Relaxed structures from a DFT study of AlMe2Cl adsorbed on bare monoclinic ZrO2(-111)

They can include metastable forms and reference structures, such as a clean host or a free molecule. Learned potentials proposed many of the starting structures, and made any amorphous part.

A slab (AlC2ClH6O72Zr36), relaxed in r2SCAN+rVV10 with the first 36 atoms held:
118
Lattice="11.9703 0 0 -4.9808 11.1149 0 0 0 30" pbc="T T F"
O 8.003 3.232 5
O 2.352 6.937 5
O -3.298 10.642 5
O 10.682 0.442 5.446
O 5.032 4.147 5.446
O -0.619 7.852 5.446
O 4.436 0.532 5.537
O -1.214 4.237 5.537
O 5.106 7.942 5.537
O 8.232 0.659 5.926
Zr 9.528 2.347 5.899
O 2.582 4.364 5.926
Zr 3.877 6.052 5.899
O -3.069 8.069 5.926
Zr -1.773 9.757 5.899
O 1.8 2.027 6.142
O 8.12 5.732 6.142
O 2.47 9.437 6.142
Zr 3.832 2.599 6.155
Zr -1.819 6.304 6.155
Zr 4.501 10.009 6.155
Zr 6.307 0.128 6.431
Zr 0.589 0.353 6.428
Zr 0.657 3.833 6.431
Zr 6.909 4.058 6.428
Zr 6.976 7.538 6.431
Zr 1.258 7.763 6.428
O 5.876 2.143 6.948
O 0.226 5.848 6.948
O 6.546 9.553 6.948
O -0.562 2.257 7.149
O 5.758 5.962 7.149
O 0.108 9.667 7.149
O 8.593 3.098 7.498
O 2.943 6.803 7.498
O -2.708 10.508 7.498
O 3.772 2.945 8.141
O -1.88 6.661 8.14
O 4.439 10.348 8.133
O 6.688 0.215 8.506
O 1.044 3.914 8.514
O 7.361 7.616 8.517
O 0.243 0.302 8.735
O 6.566 4.013 8.737
O 0.911 7.709 8.736
Zr 5.536 2.065 9.05
Zr -0.114 5.776 9.049
Zr 6.224 9.476 9.056
O 4.246 0.473 9.222
O -1.394 4.176 9.211
Zr -0.274 2.286 9.291
Zr 6.034 5.995 9.312
O 4.932 7.877 9.255
Zr 0.397 9.701 9.284
Zr 8.62 3.599 9.496
Zr 2.965 7.303 9.512
Zr -2.693 10.999 9.534
O 9.733 1.732 9.577
O 4.074 5.42 9.572
O -1.552 9.131 9.598
Zr 8.448 0.132 9.743
Zr 2.797 3.823 9.76
Zr -2.852 7.56 9.768
O 1.783 1.876 10.084
O 8.107 5.597 10.083
O 2.455 9.292 10.065
O 7.297 1.986 10.291
O 1.646 5.681 10.303
O -3.999 9.386 10.303
O 5.237 10.41 10.627
O 4.582 2.964 10.67
O -1.088 6.649 10.665
O -0.262 2.764 11.32
O 0.435 10.231 11.293
O 6.02 6.355 11.364
O 8.898 3.647 11.64
O 3.282 7.324 11.665
O -2.431 11.022 11.696
O 8.118 0.059 11.839
O 2.461 3.738 11.858
O -3.2 7.449 11.872
Zr 7.816 5.481 12.287
Zr 1.434 1.808 12.384
Zr 7.686 2.062 12.378
Zr 2.035 5.743 12.383
Zr 2.092 9.255 12.362
Zr -3.619 9.444 12.486
Zr -1.122 7.001 12.646
O 0.916 7.56 12.634
O 6.339 8.871 12.629
Zr 5.176 10.696 12.609
O 0.206 0.128 12.7
Zr 4.521 3.292 12.655
O 6.572 3.874 12.742
O 5.765 1.534 12.864
Zr -1.176 3.527 12.926
O 0.125 5.224 12.903
Zr 5.06 7.277 12.909
Zr -0.514 10.949 12.895
O -1.612 9.029 13.156
O 3.32 1.743 13.349
O 9.552 1.674 13.263
O 3.909 5.34 13.285
O -2.337 5.431 13.349
O 3.961 9.177 13.319
O 0.347 2.646 13.813
O 6.793 6.419 13.826
O 1.023 10.081 13.794
H 4.069 7.199 15.213
Cl -3.908 9.056 15.164
Al 6.844 7.129 15.435
C 4.927 7.66 15.726
H 4.712 8.726 15.795
H 8.762 5.853 16.53
H 4.814 7.25 16.74
C 7.739 6.105 16.824
H 7.219 5.164 17.029
H 7.802 6.647 17.771

A slab (AlC2ClH6O72Zr36), relaxed in r2SCAN+rVV10 with the first 36 atoms held:
118
Lattice="11.9703 0 0 -4.9808 11.1149 0 0 0 30" pbc="T T F"
O 8.003 3.232 5
O 2.352 6.937 5
O -3.298 10.642 5
O 10.682 0.442 5.446
O 5.032 4.147 5.446
O -0.619 7.852 5.446
O 4.436 0.532 5.537
O -1.214 4.237 5.537
O 5.106 7.942 5.537
O 8.232 0.659 5.926
Zr 9.528 2.347 5.899
O 2.582 4.364 5.926
Zr 3.877 6.052 5.899
O -3.069 8.069 5.926
Zr -1.773 9.757 5.899
O 1.8 2.027 6.142
O 8.12 5.732 6.142
O 2.47 9.437 6.142
Zr 3.832 2.599 6.155
Zr -1.819 6.304 6.155
Zr 4.501 10.009 6.155
Zr 6.307 0.128 6.431
Zr 0.589 0.353 6.428
Zr 0.657 3.833 6.431
Zr 6.909 4.058 6.428
Zr 6.976 7.538 6.431
Zr 1.258 7.763 6.428
O 5.876 2.143 6.948
O 0.226 5.848 6.948
O 6.546 9.553 6.948
O -0.562 2.257 7.149
O 5.758 5.962 7.149
O 0.108 9.667 7.149
O 8.593 3.098 7.498
O 2.943 6.803 7.498
O -2.708 10.508 7.498
O 3.771 2.956 8.14
O -1.881 6.644 8.132
O 4.441 10.356 8.141
O 6.695 0.209 8.514
O 1.041 3.911 8.516
O 7.357 7.626 8.506
O 0.246 0.308 8.736
O 6.561 4.004 8.736
O 0.914 7.713 8.735
Zr 5.537 2.071 9.049
Zr 6.205 9.475 9.05
Zr -0.096 5.771 9.057
O 4.256 0.471 9.21
O 4.915 7.883 9.222
Zr -0.286 2.289 9.308
O -1.388 4.172 9.254
Zr 6.047 5.997 9.284
Zr 0.396 9.697 9.291
Zr 8.615 3.598 9.512
Zr 2.957 7.294 9.535
Zr -2.68 11.009 9.495
O 9.725 1.715 9.571
O 4.098 5.426 9.598
O -1.567 9.143 9.576
Zr -2.852 7.543 9.743
Zr 8.448 0.119 9.762
Zr 2.799 3.856 9.768
O 1.786 1.892 10.081
O 8.105 5.587 10.064
O 2.453 9.287 10.085
O 7.297 1.976 10.305
O 1.651 5.68 10.303
O -4.003 9.396 10.29
O -1.084 6.706 10.626
O 4.562 2.945 10.665
O 5.252 10.375 10.671
O 6.084 6.527 11.293
O 0.409 10.175 11.321
O -0.3 2.649 11.361
O -2.401 11.056 11.639
O 8.933 3.62 11.663
O 3.218 7.315 11.697
O -3.183 7.468 11.839
O 8.115 0.036 11.862
O 2.451 3.744 11.871
Zr 1.499 1.776 12.284
Zr 7.687 2.041 12.387
Zr 7.741 5.551 12.36
Zr 2.104 9.217 12.385
Zr -3.614 9.472 12.378
Zr 2.029 5.737 12.49
Zr 4.529 3.297 12.646
O 6.566 3.856 12.631
O 0.015 5.165 12.623
Zr -1.144 6.99 12.611
O 0.253 0.169 12.74
O 0.875 7.537 12.701
Zr 5.192 10.703 12.656
O 5.777 1.52 12.905
Zr -1.256 3.564 12.902
Zr 5.135 7.244 12.896
O 6.435 8.944 12.864
Zr -0.505 10.937 12.927
O 4.038 5.324 13.158
O 9.564 1.644 13.291
O 3.314 1.726 13.347
O -2.362 5.472 13.321
O -1.748 9.084 13.261
O 3.99 9.153 13.348
O 0.474 2.713 13.819
O 6.673 6.376 13.793
O 1.018 10.056 13.813
H 9.873 4.272 15.196
Cl 1.721 5.338 15.159
Al 0.555 3.369 15.455
C -1.351 3.801 15.846
H 10.165 2.882 16.231
H 2.566 2.137 16.424
H -1.305 4.505 16.686
C 1.548 2.34 16.772
H 1.075 1.373 16.971
H 1.635 2.857 17.731

A slab (AlC2ClH6O72Zr36), relaxed in r2SCAN+rVV10 with the first 36 atoms held:
118
Lattice="11.9703 0 0 -4.9808 11.1149 0 0 0 30" pbc="T T F"
O 8.003 3.232 5
O 2.352 6.937 5
O -3.298 10.642 5
O 10.682 0.442 5.446
O 5.032 4.147 5.446
O -0.619 7.852 5.446
O 4.436 0.532 5.537
O -1.214 4.237 5.537
O 5.106 7.942 5.537
O 8.232 0.659 5.926
Zr 9.528 2.347 5.899
O 2.582 4.364 5.926
Zr 3.877 6.052 5.899
O -3.069 8.069 5.926
Zr -1.773 9.757 5.899
O 1.8 2.027 6.142
O 8.12 5.732 6.142
O 2.47 9.437 6.142
Zr 3.832 2.599 6.155
Zr -1.819 6.304 6.155
Zr 4.501 10.009 6.155
Zr 6.307 0.128 6.431
Zr 0.589 0.353 6.428
Zr 0.657 3.833 6.431
Zr 6.909 4.058 6.428
Zr 6.976 7.538 6.431
Zr 1.258 7.763 6.428
O 5.876 2.143 6.948
O 0.226 5.848 6.948
O 6.546 9.553 6.948
O -0.562 2.257 7.149
O 5.758 5.962 7.149
O 0.108 9.667 7.149
O 8.593 3.098 7.498
O 2.943 6.803 7.498
O -2.708 10.508 7.498
O 3.771 2.956 8.14
O -1.881 6.644 8.132
O 4.441 10.356 8.141
O 6.695 0.209 8.515
O 1.041 3.911 8.516
O 7.357 7.625 8.506
O 0.246 0.308 8.736
O 6.561 4.004 8.736
O 0.914 7.713 8.736
Zr 5.537 2.071 9.049
Zr 6.205 9.474 9.05
Zr -0.096 5.771 9.057
O 4.256 0.471 9.21
O 4.916 7.883 9.223
Zr -0.286 2.289 9.307
O -1.388 4.172 9.254
Zr 6.047 5.997 9.284
Zr 0.396 9.697 9.291
Zr 8.615 3.597 9.512
Zr 2.957 7.294 9.535
Zr -2.68 11.008 9.495
O 9.724 1.715 9.571
O 4.098 5.426 9.598
O -1.567 9.142 9.576
Zr -2.853 7.542 9.742
Zr 8.448 0.119 9.762
Zr 2.799 3.856 9.768
O 1.787 1.892 10.081
O 8.105 5.587 10.065
O 2.453 9.286 10.086
O 7.297 1.976 10.305
O 1.651 5.68 10.302
O -4.004 9.396 10.29
O -1.084 6.706 10.626
O 4.562 2.944 10.666
O 5.252 10.374 10.671
O 6.084 6.527 11.293
O 0.409 10.175 11.321
O -0.3 2.65 11.36
O -2.402 11.056 11.639
O 8.933 3.62 11.663
O 3.218 7.315 11.698
O -3.183 7.468 11.839
O 8.115 0.035 11.862
O 2.451 3.743 11.871
Zr 1.5 1.776 12.284
Zr 7.687 2.04 12.387
Zr 7.742 5.551 12.36
Zr 2.103 9.217 12.384
Zr -3.615 9.472 12.377
Zr 2.028 5.737 12.49
Zr 4.529 3.296 12.646
O 6.566 3.856 12.63
O 0.014 5.165 12.619
Zr -1.144 6.989 12.611
O 0.252 0.169 12.74
O 0.875 7.537 12.702
Zr 5.191 10.702 12.656
O 5.777 1.52 12.906
Zr -1.257 3.564 12.9
Zr 5.135 7.244 12.896
O 6.435 8.944 12.865
Zr -0.506 10.937 12.927
O 4.037 5.323 13.159
O 9.564 1.643 13.289
O 3.314 1.726 13.347
O -2.361 5.471 13.323
O -1.748 9.084 13.261
O 3.99 9.152 13.348
O 0.474 2.714 13.818
O 6.673 6.376 13.793
O 1.017 10.056 13.813
H 9.874 4.259 15.198
Cl 1.713 5.34 15.158
Al 0.556 3.364 15.456
C -1.353 3.78 15.848
H 10.164 2.851 16.21
H 2.578 2.141 16.41
H -1.32 4.469 16.702
C 1.562 2.337 16.765
H 1.097 1.367 16.965
H 1.652 2.853 17.724

A slab (AlC2ClH6O72Zr36), relaxed in r2SCAN+rVV10 with the first 36 atoms held:
118
Lattice="11.9703 0 0 -4.9808 11.1149 0 0 0 30" pbc="T T F"
O 8.003 3.232 5
O 2.352 6.937 5
O -3.298 10.642 5
O 10.682 0.442 5.446
O 5.032 4.147 5.446
O -0.619 7.852 5.446
O 4.436 0.532 5.537
O -1.214 4.237 5.537
O 5.106 7.942 5.537
O 8.232 0.659 5.926
Zr 9.528 2.347 5.899
O 2.582 4.364 5.926
Zr 3.877 6.052 5.899
O -3.069 8.069 5.926
Zr -1.773 9.757 5.899
O 1.8 2.027 6.142
O 8.12 5.732 6.142
O 2.47 9.437 6.142
Zr 3.832 2.599 6.155
Zr -1.819 6.304 6.155
Zr 4.501 10.009 6.155
Zr 6.307 0.128 6.431
Zr 0.589 0.353 6.428
Zr 0.657 3.833 6.431
Zr 6.909 4.058 6.428
Zr 6.976 7.538 6.431
Zr 1.258 7.763 6.428
O 5.876 2.143 6.948
O 0.226 5.848 6.948
O 6.546 9.553 6.948
O -0.562 2.257 7.149
O 5.758 5.962 7.149
O 0.108 9.667 7.149
O 8.593 3.098 7.498
O 2.943 6.803 7.498
O -2.708 10.508 7.498
O 3.776 2.954 8.138
O -1.871 6.66 8.136
O 4.444 10.375 8.14
O 6.7 0.216 8.515
O 1.044 3.921 8.513
O 7.36 7.626 8.509
O 0.242 0.312 8.74
O 6.559 4.005 8.738
O 0.913 7.713 8.738
Zr 5.545 2.064 9.048
Zr -0.104 5.775 9.049
Zr 6.198 9.491 9.066
O 4.253 0.472 9.193
O -1.403 4.181 9.196
O 4.916 7.881 9.192
Zr -0.288 2.301 9.31
Zr 6.045 6.002 9.282
Zr 0.401 9.704 9.29
Zr 8.617 3.612 9.509
Zr 2.968 7.314 9.521
Zr -2.679 11.007 9.499
O 9.739 1.732 9.618
O 4.091 5.425 9.601
O -1.554 9.131 9.597
Zr 2.807 3.843 9.748
Zr -2.852 7.539 9.745
Zr 8.469 0.113 9.783
O 1.782 1.889 10.068
O 8.096 5.601 10.055
O 2.451 9.298 10.075
O 7.302 1.98 10.302
O 1.645 5.679 10.3
O -3.992 9.391 10.278
O 4.561 2.934 10.67
O -1.082 6.644 10.669
O 5.219 10.339 10.682
O -0.24 2.844 11.337
O 6.063 6.521 11.299
O 0.423 10.218 11.309
O -2.371 11.063 11.64
O 8.912 3.677 11.661
O 3.251 7.333 11.656
O -3.192 7.474 11.836
O 8.106 0.041 11.889
O 2.462 3.747 11.851
Zr 1.489 1.79 12.266
Zr 7.673 2.07 12.36
Zr 7.737 5.567 12.355
Zr 2.029 5.756 12.382
Zr 2.115 9.242 12.378
Zr -3.629 9.476 12.356
O 0.227 0.178 12.48
O 6.536 3.877 12.625
Zr -1.137 7.027 12.644
O 0.89 7.563 12.645
Zr 4.508 3.303 12.653
Zr 5.181 10.726 12.743
O 5.762 1.542 12.917
Zr -1.263 3.598 12.921
Zr 5.13 7.271 12.908
O 6.443 8.943 12.872
Zr -0.503 10.954 12.915
O 0.118 5.213 12.953
O 9.568 1.696 13.166
O 3.297 1.743 13.346
O 3.899 5.354 13.268
O -2.345 5.492 13.314
O -1.742 9.072 13.25
O 3.978 9.128 13.355
O 0.367 2.542 13.833
O 6.651 6.366 13.796
O 1.008 10.054 13.806
H 9.295 3.643 15.024
Cl 10.917 0.016 15.351
Al -0.262 2.155 15.44
C 10.169 3.438 15.655
H -1.471 4.407 16.038
H 9.711 2.916 16.508
H 1.87 1.518 16.69
C 1.036 2.199 16.887
H 1.462 3.198 17.018
H 0.606 1.903 17.849
